Relaxed structures: AgHf on amorphous SiO2

The learned potential PET-MAD made the oxide and the electrode by melting and quenching. DFT then relaxed the atoms toward forces of 0.1 eV/Å.

A periodic stack of oxide and electrode (Ag31Hf30O68Si34), relaxed in r2SCAN:
163
Lattice="10.5 0 0 0 10.5 0 0 0 26.172" pbc="T T T"
O 1.179 2.596 0.006
Si 4.941 0.716 0.12
Si 1.753 6.751 0.23
O 5.911 7.524 0.231
O 4.427 9.671 0.186
O 3.647 1.649 0.288
O 1.328 5.184 0.298
O 7.841 2.775 0.497
Si 4.434 8.105 0.604
O 8.374 8.562 0.582
Si 2.295 2.075 1.039
Si 7.263 7.526 1.121
O 6.109 0.92 1.216
O 7.951 6.04 1.173
O 1.33 7.636 1.509
Si 7.482 1.665 1.675
O 1.692 0.814 1.837
O 8.673 0.564 1.914
O 2.665 3.234 2.106
O 4.218 8.009 2.205
Si 8.247 5.438 2.627
O 6.809 7.854 2.636
O 9.204 4.086 2.781
O 10.086 8.837 2.94
Si 1.103 8.19 3.031
O 7.157 2.296 3.145
Si 9.322 10.265 3.203
Si 5.356 8.199 3.326
Si 1.527 0.565 3.437
O 6.901 5.21 3.516
Si 3.163 3.033 3.634
O 1.965 9.487 3.593
O 4.66 2.459 3.669
O 9.269 6.266 3.651
O 10.469 0.722 3.849
O 5.54 9.75 3.75
O 1.575 6.913 3.944
O 2.303 1.756 4.239
Si 9.707 4.764 4.222
O 3.126 4.524 4.285
O 8.171 10.051 4.292
Si 6.091 2.353 4.377
O 4.993 7.332 4.624
O 0.689 4.536 4.682
Si 1.962 5.563 4.782
Si 6.676 10.06 4.878
Si 7.088 4.924 5.132
O 6.303 1.064 5.356
O 6.21 3.603 5.403
O 8.645 4.429 5.409
O 6.605 8.89 5.984
O 6.775 6.194 6.05
Si 5.698 7.479 6.142
O 2.203 5.93 6.317
Ag 3.348 0.189 7.657
Ag 0.407 1.063 7.659
Ag 8.808 2.937 7.824
Ag 4.17 7.757 8.04
Ag 1.189 8.76 7.992
Ag 8.992 9.473 8.025
Hf 1.787 5.672 8.207
Ag 6.827 0.733 8.367
Ag 2.428 2.902 8.387
Ag 6.76 6.937 8.85
Hf 9.589 6.793 9.241
Ag 4.42 5.126 9.419
Ag 4.871 2.341 9.535
Ag 7.656 4.404 9.895
Hf 1.915 0.468 10.034
Hf 0.063 3.714 9.98
Hf 4.74 9.831 10.019
Hf 9.153 1.07 10.098
Hf 2.327 7.627 10.252
Ag 7.594 9.128 10.427
Ag 5.153 7.295 11.016
Ag 10.402 9.055 11.12
Ag 6.739 1.462 11.331
Hf 2.835 3.406 11.282
Ag 0.391 6.007 11.51
Hf 5.756 4.265 12.125
Hf 7.839 6.746 12.14
Ag 4.14 1.152 12.151
Hf 0.549 1.651 12.308
Ag 3.057 5.941 12.379
Hf 2.784 9.133 12.476
Hf 8.7 3.356 12.569
Ag 6.038 9.54 12.719
Hf 8.708 10.419 13.114
Hf 10.262 7.627 13.715
Hf 0.993 4.329 13.783
Hf 5.188 7.005 13.812
Hf 6.226 1.796 14.183
Hf 2.717 1.963 14.412
Ag 0.963 10.081 14.396
Hf 7.184 5.058 14.644
Hf 4.273 4.331 14.916
Hf 4.281 9.669 14.942
Hf 2.349 6.965 14.961
Hf 7.685 8.295 15.077
Hf 9.787 2.349 15.173
Hf 9.927 5.707 15.939
Ag 8.746 0.176 16.616
Hf 1.786 3.839 16.614
Hf 0.246 8.576 16.594
Hf 4.261 1.684 16.715
Ag 6.993 2.69 16.739
Hf 5.216 7.006 16.653
Ag 1.302 0.936 16.891
Ag 6.104 9.901 17.165
Ag 3.156 9.227 17.37
Ag 7.427 5.289 17.555
Ag 4.594 4.404 17.719
Ag 2.201 6.509 17.66
Ag 9.627 3.306 17.783
Ag 8.201 7.918 17.782
O 2.778 9.052 20.12
O 2.844 1.41 20.246
O 4.15 3.91 20.228
O 7.368 10.233 20.327
O 4.462 6.675 20.374
O 9.443 8.454 20.577
O 5.34 1.615 20.699
Si 4.004 8.194 20.826
O 5.101 9.399 20.833
Si 3.943 2.425 20.924
Si 2.434 10.479 20.909
Si 6.021 0.217 21.111
O 0.829 10.438 21.065
Si 4.414 5.234 21.196
Si 8.102 9.129 21.27
Si 10.376 9.295 21.67
O 7.026 8.123 21.964
O 5.737 4.809 22.095
O 3.139 5.252 22.211
O 3.507 7.918 22.347
O 9.042 9.934 22.377
O 3.217 10.461 22.36
O 3.466 2.715 22.457
O 6.553 0.456 22.628
O 0.668 8.371 22.718
Si 3.131 4.064 23.334
Si 3.615 9.198 23.336
Si 6.429 8.005 23.497
Si 5.809 5.007 23.753
O 5.745 6.607 23.816
O 5.186 9.068 23.818
O 7.899 2.291 24.027
Si 6.947 0.987 24.102
O 1.716 4.046 24.1
O 4.421 4.34 24.31
O 7.812 8.102 24.326
Si 0.927 8.579 24.306
O 2.423 9.233 24.446
O 7.078 4.544 24.659
O 5.532 1.203 24.858
O 10.182 9.392 24.959
O 7.792 0.018 25.075
O 0.953 7.169 25.055
Si 8.159 3.414 25.183
O 9.698 3.989 25.162
Si 8.604 9.157 25.265
Si 0.81 3.994 25.468
O 3.328 7.11 26.127

A periodic stack of oxide and electrode (Ag31Hf30O68Si34), relaxed in r2SCAN:
163
Lattice="10.5 0 0 0 10.5 0 0 0 26.8416" pbc="T T T"
O 3.787 0.609 0.047
O 1.298 6.376 0.254
O 2.824 4.281 0.695
O 5.522 9.254 0.842
Si 6.946 8.513 0.949
O 8.098 9.626 1.145
O 10.273 8.266 1.319
Si 4.468 10.387 1.3
Si 0.645 6.94 1.641
O 10.225 0.461 1.91
O 1.827 2.12 1.969
Si 9.48 9.528 1.979
O 3.241 9.579 1.983
Si 2.659 3.523 2.14
O 5.22 1.02 2.16
O 6.887 7.429 2.179
O 10.268 5.748 2.338
Si 0.469 1.636 2.744
O 1.775 7.45 2.689
O 4.086 3.246 2.811
O 4.347 7.313 2.882
O 10.129 3.037 2.973
Si 3.079 8.329 2.994
O 1.813 4.437 3.187
Si 4.944 2.004 3.42
Si 0.198 4.534 3.359
Si 5.824 7.739 3.366
O 9.107 9.192 3.503
O 5.929 9.366 3.699
O 6.296 2.617 4.047
O 0.827 0.946 4.168
O 4.031 1.127 4.458
O 3.047 9.008 4.455
O 10.277 4.926 4.875
O 6.089 7.39 4.961
Si 9.078 8.779 5.05
O 7.699 4.745 5.142
O 9.038 7.173 5.161
Si 6.193 9.036 5.312
Si 3.608 10.301 5.277
Si 6.886 3.307 5.432
Si 8.979 5.608 5.614
Si 0.743 0.326 5.662
O 7.714 9.391 5.738
O 10.441 9.385 5.708
O 8.068 2.254 5.921
O 4.957 9.77 6.083
O 2.292 0.161 6.183
O 5.701 3.545 6.454
O 10.432 1.326 6.61
Si 9.208 2.328 7.112
O 9.097 5.765 7.27
Ag 4.896 5.58 7.364
Ag 2.061 4.511 7.829
Ag 2.777 7.178 8.275
Hf 10.273 7.314 8.38
Ag 6.544 3.437 8.633
Ag 3.796 2.434 8.69
Ag 3.081 10.024 8.845
Hf 9.617 4.293 8.859
Ag 0.241 0.039 9.003
Hf 7.334 6.329 8.978
Ag 5.408 8.232 8.958
Ag 5.946 0.567 9.057
Ag 8.574 1.701 9.7
Ag 1.316 2.591 9.856
Hf 8.282 9.176 10.034
Hf 4.63 5.132 10.18
Hf 1.56 5.605 10.301
Ag 3.517 7.882 10.906
Hf 0.871 8.693 10.915
Ag 5.081 2.389 11.133
Hf 9.306 6.585 11.085
Hf 7.378 4.288 11.229
Hf 2.928 0.602 11.446
Ag 5.601 9.728 11.435
Ag 10.177 3.96 11.785
Hf 6.395 6.989 11.953
Hf 10.48 1.133 12.102
Ag 2.482 3.505 12.309
Hf 7.394 1.088 12.405
Ag 3.706 5.902 12.764
Hf 9.181 9.001 12.896
Hf 1.068 6.739 13.395
Hf 5.491 3.872 13.475
Hf 3.837 8.556 13.591
Ag 4.785 0.874 13.65
Hf 1.393 9.706 13.716
Ag 8.276 3.146 13.809
Hf 8.162 6.021 14.177
Hf 6.741 9.1 14.257
Hf 0.248 3.926 14.516
Hf 2.254 1.796 14.607
Hf 9.816 0.861 15.159
Hf 2.963 4.731 15.248
Hf 5.36 6.931 15.512
Ag 9.858 8.188 15.495
Hf 6.853 1.417 15.651
Hf 2.287 7.742 16.155
Hf 4.566 9.847 16.235
Ag 6.029 4.279 16.386
Ag 8.751 3.601 16.581
Ag 0.27 5.773 16.583
Ag 4.077 2.339 16.719
Ag 1.776 0.089 16.825
Ag 7.958 6.326 17.047
Hf 7.508 9.156 17.031
Hf 1.101 2.962 17.14
Ag 3.53 5.548 17.772
Ag 8.835 1.092 17.854
Ag 10.332 9.01 17.999
Ag 5.161 7.87 18.221
Ag 5.94 0.774 18.331
O 0.335 3.483 19.347
O 8.556 4.691 20.355
O 5.003 1.338 20.546
O 2.494 2.527 20.456
Si 10.154 4.517 20.528
O 6.027 6.136 20.526
Si 0.895 2.447 20.59
O 0.402 0.917 20.657
O 0.163 8.653 20.663
O 0.276 5.98 20.9
Si 3.965 2.531 21.091
O 4.621 3.981 21.06
Si 7.555 5.776 21.072
O 8.454 7.113 21.232
Si 10.06 7.342 21.445
Si 0.311 10.051 21.528
O 0.18 3.449 21.672
Si 5.356 5.231 21.769
Si 4.985 0.644 22.055
O 4.269 9.697 22.143
O 6.879 5.003 22.387
O 1.639 9.918 22.448
O 9.43 10.063 22.406
O 3.936 1.833 22.578
O 4.312 5.794 22.848
O 6.38 0.705 22.856
O 10.221 7.71 23.049
Si 3.007 9.433 23.165
O 2.942 7.875 23.587
Si 9.299 8.958 23.623
O 7.854 8.272 23.88
O 0.11 1.941 23.985
Si 3.937 6.713 24.143
Si 6.517 0.815 24.49
O 3.32 10.298 24.478
O 5.343 7.4 24.587
O 8.007 1.365 24.854
O 9.759 9.902 24.885
Si 9.611 1.049 24.989
O 5.23 1.666 25.009
Si 6.645 8.277 24.972
O 6.273 9.843 25.103
O 2.53 2.151 25.243
Si 0.97 2.565 25.286
O 3.185 5.836 25.301
Si 3.73 1.083 25.375
O 1.056 4.171 25.575
O 10.415 1.723 26.281
Si 2.108 5.169 26.366
O 7.189 7.733 26.391

A periodic stack of oxide and electrode (Ag31Hf30O68Si34), relaxed in r2SCAN:
163
Lattice="10.5 0 0 0 10.5 0 0 0 27.232" pbc="T T T"
Si 1.264 9.533 0.025
O 0.484 2.129 0.089
Si 2.791 5.276 0.086
O 0.67 8.057 0.166
Si 0.098 6.605 0.528
O 1.278 5.499 0.631
O 3.6 4.361 1.177
Si 3.622 2.72 1.283
O 6.185 8.157 1.264
O 1.099 10.426 1.367
Si 0.859 1.531 1.565
O 9.736 6.794 1.858
O 2.243 2.247 2.005
O 4.848 2.029 2.058
O 6.709 0.074 2.294
O 10.146 1.773 2.61
Si 6.601 8.962 2.617
Si 5.945 1.326 3.019
O 8.072 8.434 3.149
Si 9.257 7.309 3.302
O 6.86 2.568 3.536
O 5.33 8.721 3.632
O 8.59 6.027 4.013
O 2.926 10.279 4.068
Si 10.067 2.188 4.187
O 10.162 3.814 4.244
O 0.131 7.652 4.162
O 5.334 0.621 4.354
O 4.345 4.276 4.517
Si 4.432 9.757 4.536
O 0.866 1.493 4.806
O 2.252 5.904 4.905
O 8.704 1.79 5.028
Si 9.282 4.955 4.994
Si 7.363 2.778 5.083
Si 2.236 0.769 5.201
Si 0.994 6.867 5.345
O 3.361 1.902 5.5
Si 3.707 5.45 5.526
O 7.995 4.185 5.62
Si 4.415 3.086 5.652
O 10.335 5.813 5.931
O 5.966 2.653 5.956
O 4.129 9.202 6.03
O 4.587 6.515 6.234
O 1.619 7.884 6.422
O 1.916 10.418 6.523
O 3.631 4.119 6.734
Si 2.724 9.045 7.024
Ag 0.364 4.575 8.128
Ag 8.193 8.358 8.129
Ag 5.648 6.129 8.239
Ag 4.404 1.15 8.482
Ag 5.281 8.892 8.671
Hf 3.523 4.042 8.821
Ag 7.123 0.482 9.188
Ag 1.535 2.052 9.164
Hf 9.201 2.637 9.559
Hf 8.094 5.721 9.552
Ag 3.204 6.869 9.573
Ag 9.907 10.375 9.562
Hf 0.188 7.452 9.662
Hf 6.244 3.211 9.935
Hf 2.288 9.737 9.916
Ag 0.438 4.763 10.786
Hf 7.608 8.466 10.83
Hf 3.775 1.697 11.114
Hf 5.648 6.072 11.309
Ag 4.774 9.285 11.307
Hf 3.213 4.461 11.675
Ag 8.276 4.093 11.848
Hf 0.606 1.988 11.935
Hf 7.999 1.065 11.981
Hf 10.364 9.386 12.133
Hf 2.175 7.402 12.183
Hf 9.524 6.646 12.399
Hf 5.706 3.342 12.975
Hf 2.517 10.214 13.105
Ag 5.325 0.559 13.494
Ag 1.131 5.048 13.487
Ag 5.358 8.083 13.653
Hf 2.74 2.648 13.912
Hf 7.964 9.001 13.939
Ag 9.427 3.346 14.124
Hf 4.226 5.473 14.182
Hf 7.392 5.893 14.322
Hf 10.325 0.667 14.531
Hf 0.335 8.172 14.778
Ag 7.43 1.683 14.998
Ag 3.105 8.001 15.233
Ag 2.897 0.405 15.823
Hf 0.014 5.157 15.885
Hf 4.844 2.846 16.044
Hf 5.698 10.122 16.112
Hf 5.526 6.88 16.528
Ag 8.594 10.118 16.623
Hf 7.45 4.37 16.805
Ag 2.973 5.279 16.77
Hf 8.557 7.299 16.771
Ag 9.629 2.34 16.939
Ag 1.86 2.77 17.03
Ag 0.747 10.295 17.335
Ag 1.111 7.396 17.405
Hf 6.96 1.679 17.933
Ag 3.634 8.867 17.862
Ag 4.125 1.154 18.253
Ag 6.59 8.914 18.446
Ag 5.047 4.028 18.542
Ag 9.622 5.091 18.529
Ag 6.95 6.113 18.994
O 7.751 1.347 20.046
O 10.178 2.516 20.293
O 10.337 10.327 20.533
Si 9.383 1.143 20.622
O 0.354 7.665 20.749
O 0.84 4.933 20.914
Si 0.104 3.566 21.449
O 6.247 10.309 21.543
Si 0.107 9.067 21.566
Si 7.16 1.145 21.652
Si 0.87 6.4 21.65
O 8.729 1.111 22.125
O 2.344 6.786 22.222
O 9.296 4.053 22.309
O 4.155 8.72 22.416
O 9.239 8.926 22.417
O 1.027 2.712 22.481
O 1.459 9.22 22.507
O 6.39 2.145 22.675
Si 5.503 9.527 22.791
O 10.333 6.342 22.905
Si 2.697 8.209 22.952
O 6.703 8.555 23.334
Si 9.649 5.032 23.571
Si 8.269 8.914 23.698
O 5.042 0.216 23.809
Si 5.645 1.712 24.083
Si 0.819 2.799 24.092
O 0.344 4.319 24.418
O 8.216 10.373 24.377
O 4.594 2.852 24.497
O 8.358 5.387 24.467
O 2.806 7.993 24.562
O 10.161 1.871 24.71
O 2.151 2.278 24.802
O 8.855 7.902 24.793
O 6.572 1.55 25.397
Si 3.385 2.956 25.571
Si 8.446 6.567 25.595
Si 7.615 0.386 25.792
O 2.95 4.474 25.908
O 5.03 8.35 25.97
Si 3.457 8.079 26.057
O 0.48 10.297 26.066
Si 10.241 1.233 26.188
O 7.094 6.873 26.405
O 9.617 6.117 26.584
O 7.116 9.603 26.6
O 8.735 1.06 26.717
O 2.81 9.337 26.842
Si 6.342 8.23 26.894
O 3.696 2.191 26.964
O 3.343 6.747 26.971

A periodic stack of oxide and electrode (Ag31Hf30O68Si34), relaxed in r2SCAN:
163
Lattice="10.5 0 0 0 10.5 0 0 0 26.4382" pbc="T T T"
Si 6.98 3.954 0.059
O 5.743 4.984 0.098
O 10.167 2.673 0.649
Si 4.261 5.396 0.589
O 8.31 4.62 0.675
O 6.685 2.613 0.914
O 8.085 9.342 0.883
O 2.227 2.146 1.023
O 0.306 5.179 1.174
Si 9.659 4.051 1.342
O 4.22 6.801 1.406
Si 3.112 7.99 1.436
O 3.728 4.23 1.552
O 1.656 7.363 1.694
O 9.533 7.393 1.905
O 4.561 1.785 2.15
Si 3.278 2.778 2.073
Si 0.376 6.512 2.099
Si 8.875 8.835 2.199
Si 6.102 2.232 2.369
O 3.375 9.036 2.621
O 10.063 9.821 2.686
O 9.426 3.863 2.942
O 7.032 1.102 3.088
O 6.081 3.516 3.383
O 7.776 8.809 3.389
O 2.632 3.008 3.527
O 0.414 5.959 3.631
O 7.025 6.281 3.616
O 0.852 1.211 3.923
Si 10.095 4.67 4.197
Si 6.797 7.816 4.171
O 5.295 8.295 4.176
Si 3.887 9.073 4.153
Si 10.428 10.422 4.156
O 4.1 0.129 4.537
Si 7.605 0.993 4.629
Si 1.59 2.462 4.634
O 9.044 0.381 4.836
Si 6.251 3.335 4.994
O 0.545 3.659 4.997
Si 7.475 5.818 5.137
O 0.593 9.344 5.134
O 7.642 2.514 5.218
O 8.953 5.201 5.213
O 2.917 8.391 5.242
O 6.519 0.173 5.517
O 5.061 2.394 5.544
Si 5.011 0.762 5.716
O 6.388 4.766 5.721
O 7.318 7.363 5.702
O 2.25 2.044 6.02
Si 1.701 8.88 6.279
O 4.412 0.435 7.161
Hf 2.91 1.625 7.795
Ag 9.543 2.744 7.758
Ag 0.271 7.275 8.018
Ag 8.037 8.32 8.232
Ag 8.671 5.481 8.479
Ag 4.185 4.131 8.648
Ag 2.957 6.591 8.685
Ag 5.817 6.399 8.77
Ag 5.556 9.459 8.847
Hf 2.032 9.239 8.934
Ag 8.069 0.68 9
Hf 1.112 4.266 9.027
Ag 5.718 1.95 9.755
Hf 0.674 1.362 9.884
Hf 9.77 9.357 10.215
Hf 8.242 3.37 10.347
Ag 3.686 0.071 10.708
Hf 3.221 2.757 10.863
Hf 10.074 6.4 10.873
Ag 7.417 7.042 10.893
Ag 4.477 7.843 10.901
Ag 2.467 5.646 11.282
Hf 6.794 9.998 11.371
Hf 0.406 3.601 11.812
Hf 5.42 5.041 11.791
Hf 1.681 8.5 11.89
Hf 9.172 1.161 12.414
Hf 6.002 2.345 12.671
Hf 1.713 0.963 12.953
Hf 8.323 4.844 12.96
Hf 9.282 8.508 13.034
Ag 4.412 10.18 13.348
Hf 6.33 7.571 13.434
Ag 3.661 6.794 13.492
Hf 0.686 6.069 13.794
Hf 3.268 3.732 13.907
Hf 7.226 10.294 14.323
Hf 0.3 2.976 14.636
Ag 2.099 8.856 14.643
Ag 8.004 2.497 14.932
Hf 5.997 4.821 14.873
Ag 5.169 1.672 15.36
Hf 10.232 10.358 15.372
Ag 9.056 5.118 15.814
Hf 7.974 7.943 15.899
Hf 4.792 8.975 15.944
Hf 2.392 1.282 16.038
Hf 3.282 6.267 16.123
Ag 0.301 7.278 16.307
Ag 1.495 4.19 16.825
Ag 7.566 0.621 17.05
Hf 4.268 3.635 17.125
Ag 10.15 1.939 17.319
Ag 7.291 3.565 17.355
Ag 6.07 6.144 17.355
Hf 1.959 9.213 17.403
Ag 4.46 0.409 17.94
Ag 9.57 9.284 18.025
Ag 8.709 6.5 18.236
Ag 6.699 8.836 18.349
Ag 4.138 7.81 18.475
O 4.518 3.805 19.355
O 7.116 3.155 20.33
O 9.954 3.244 20.437
O 2.211 2.155 20.506
Si 3.307 3.403 20.502
Si 5.717 3.965 20.588
O 2.058 4.479 20.693
O 8.703 1.03 20.954
Si 8.524 2.643 21.037
Si 1.002 3.222 21.004
O 6.047 5.496 21.02
O 10.117 9.149 20.992
O 8.211 7.024 21.192
O 4.554 3.353 21.606
Si 9.235 8.064 21.891
Si 9.421 10.408 21.857
Si 6.944 6.405 22.034
O 0.807 3.012 22.593
O 8.292 3.012 22.583
O 8.414 9.33 22.594
O 6.201 7.662 22.738
O 10.371 0.57 22.991
O 10.084 7.243 22.996
O 7.511 5.456 23.204
O 1.818 5.153 23.505
Si 8.222 4.117 23.756
Si 0.78 3.975 23.876
O 4.493 9.45 23.988
O 2.812 7.476 24.062
Si 5.856 8.502 24.087
O 9.75 4.431 24.176
Si 0.069 0.085 24.542
Si 10.382 7.677 24.544
O 0.666 9.093 24.503
Si 2.208 6.138 24.71
O 6.927 9.389 24.863
O 7.334 3.546 24.967
Si 3.765 8.377 24.995
O 1.389 3.402 25.245
O 5.163 7.503 25.192
O 9.136 0.081 25.278
O 0.775 6.604 25.334
O 8.995 7.898 25.333
O 1.035 0.946 25.472
Si 8.266 9.3 25.724
O 3.215 5.523 25.792
Si 1.074 2.286 26.364
O 3.127 8.756 26.427

A periodic stack of oxide and electrode (Ag31Hf30O68Si34), relaxed in r2SCAN:
163
Lattice="10.5 0 0 0 10.5 0 0 0 26.5606" pbc="T T T"
Si 1.121 5.758 0.219
O 1.766 1.494 0.463
O 7.867 9.347 0.624
Si 0.826 2.824 0.723
O 5.039 7.694 0.698
O 1.325 4.335 0.994
O 1.292 9.438 0.964
O 0.649 6.881 1.305
Si 6.052 4.79 1.452
O 7.321 5.873 1.629
O 4.553 5.375 1.695
O 10.387 2.522 2.027
Si 4.332 6.984 1.957
Si 1.354 8.18 1.989
O 6.585 0.353 2.216
O 2.874 7.64 2.248
Si 7.83 9.758 2.155
O 9.269 10.402 2.59
O 6.641 3.929 2.76
Si 7.787 5.117 3.031
O 9.313 4.619 3.188
O 7.587 8.499 3.177
O 5.198 7.227 3.276
O 0.603 8.72 3.36
Si 10.118 3.233 3.465
Si 5.94 0.616 3.667
Si 10.346 10.123 3.794
Si 6.582 7.514 4.021
O 1.034 0.692 4.136
O 4.673 1.496 4.174
O 7.439 6.131 4.244
O 5.544 9.638 4.195
O 1.001 3.287 4.338
O 9.193 2.382 4.474
O 7.115 1.082 4.606
O 9.362 10.31 5.14
Si 1.276 1.923 5.223
Si 8.501 1.232 5.356
O 6.086 7.795 5.594
Si 4.21 1.248 5.744
O 2.795 1.974 5.82
Si 5.466 9.295 5.787
O 4.075 10.12 6.103
O 0.449 1.714 6.589
O 7.949 1.699 6.83
O 6.536 9.955 6.844
O 5.241 1.806 6.896
Ag 9.94 8.793 7.143
Ag 6.52 5.827 7.335
Ag 1.261 6.552 7.428
Si 6.587 0.996 7.758
Ag 2.169 9.08 8.223
Ag 2.932 4.455 8.318
Hf 1.31 1.396 8.438
Ag 4.149 6.995 8.595
Hf 7.244 8.755 8.641
Ag 9.118 0.576 8.714
Hf 9.085 6.479 8.848
Ag 0.261 4.005 8.866
Hf 7.947 3.277 8.954
Hf 5.113 2.833 9.175
Ag 3.942 0.223 9.686
Hf 10.391 8.991 9.857
Hf 6.48 5.69 10.025
Hf 1.396 6.064 10.175
Hf 6.744 0.582 10.428
Ag 5.367 8.341 10.816
Hf 9.97 2.184 10.96
Hf 2.513 3.013 11.004
Ag 2.751 8.337 10.982
Ag 3.994 5.408 11.114
Hf 8.027 7.808 11.436
Hf 9.33 5.092 11.511
Hf 1.648 0.289 11.557
Hf 7.008 3.252 11.81
Ag 9.24 10.25 12.141
Ag 4.541 1.048 12.265
Hf 0.334 7.702 12.579
Ag 4.354 3.653 13.175
Hf 1.33 4.892 13.24
Hf 6.128 6.145 13.276
Ag 3.393 6.878 13.356
Ag 7.272 0.964 13.498
Ag 5.75 9.116 13.485
Hf 2.92 9.582 13.878
Hf 9.605 2.869 14.006
Hf 2.104 1.966 14.196
Ag 8.286 8.477 14.408
Hf 9.182 5.78 14.452
Hf 0.063 10.245 14.601
Ag 6.723 3.582 14.765
Hf 4.97 1.043 15.199
Hf 1.312 7.473 15.408
Hf 3.964 4.908 15.571
Ag 6.854 6.253 16.047
Hf 4.586 8.079 15.978
Hf 0.852 4.331 16.097
Ag 7.875 1.031 16.245
Hf 2.438 10.199 16.602
Ag 0.08 1.669 16.672
Hf 8.491 3.864 17.028
Ag 2.998 2.515 17.081
Ag 9.472 6.708 17.116
Ag 7.328 8.84 17.053
Ag 10.087 9.412 17.231
Ag 5.718 2.888 17.329
Ag 2.699 6.512 17.592
Ag 5.223 0.008 17.709
Ag 5.236 5.634 18.122
O 7.857 4.306 18.87
Si 0.63 3.882 19.103
O 1.429 5.389 19.466
O 1.553 2.531 19.584
O 9.945 3.781 20.297
Si 8.432 4.398 20.375
O 2.517 0.13 20.686
O 8.597 5.951 20.843
Si 1.926 6.178 20.824
O 2.468 7.774 20.755
Si 1.609 1.529 20.868
O 0.114 0.778 21.014
O 9.619 8.345 20.995
O 7.389 3.66 21.408
O 3.063 5.158 21.398
Si 2.364 9.229 21.558
Si 10.072 9.821 21.614
Si 9.617 6.852 21.713
O 0.621 6.253 21.76
O 2.274 2.558 22.039
O 4.81 3.318 22.245
O 8.684 10.191 22.328
Si 3.267 3.86 22.375
O 0.93 9.316 22.361
Si 6.399 3.09 22.566
O 6.781 1.507 22.805
O 3.374 9.386 22.816
O 9.177 6.697 23.273
Si 8.053 0.698 23.397
O 9.249 1.727 23.837
O 2.992 4.609 23.841
O 6.67 3.817 23.978
O 2.393 7.38 24.076
Si 2.857 8.954 24.3
Si 3.14 6.024 24.649
O 7.741 10.312 24.724
O 4.707 6.417 24.85
Si 9.27 6.457 24.871
O 1.811 9.986 25.035
O 6.634 8.059 25.216
O 4.156 8.982 25.251
Si 9.466 1.925 25.427
Si 7.299 3.999 25.441
O 8.169 5.364 25.362
O 9.152 7.981 25.442
O 0.146 5.852 25.492
Si 7.888 8.971 25.632
Si 5.137 7.767 25.652
O 0.082 3.004 25.846
O 8.085 2.639 25.929
O 10.07 0.52 26.068
O 2.606 5.97 26.181
Si 1.137 0.091 26.399
O 6.118 4.138 26.551
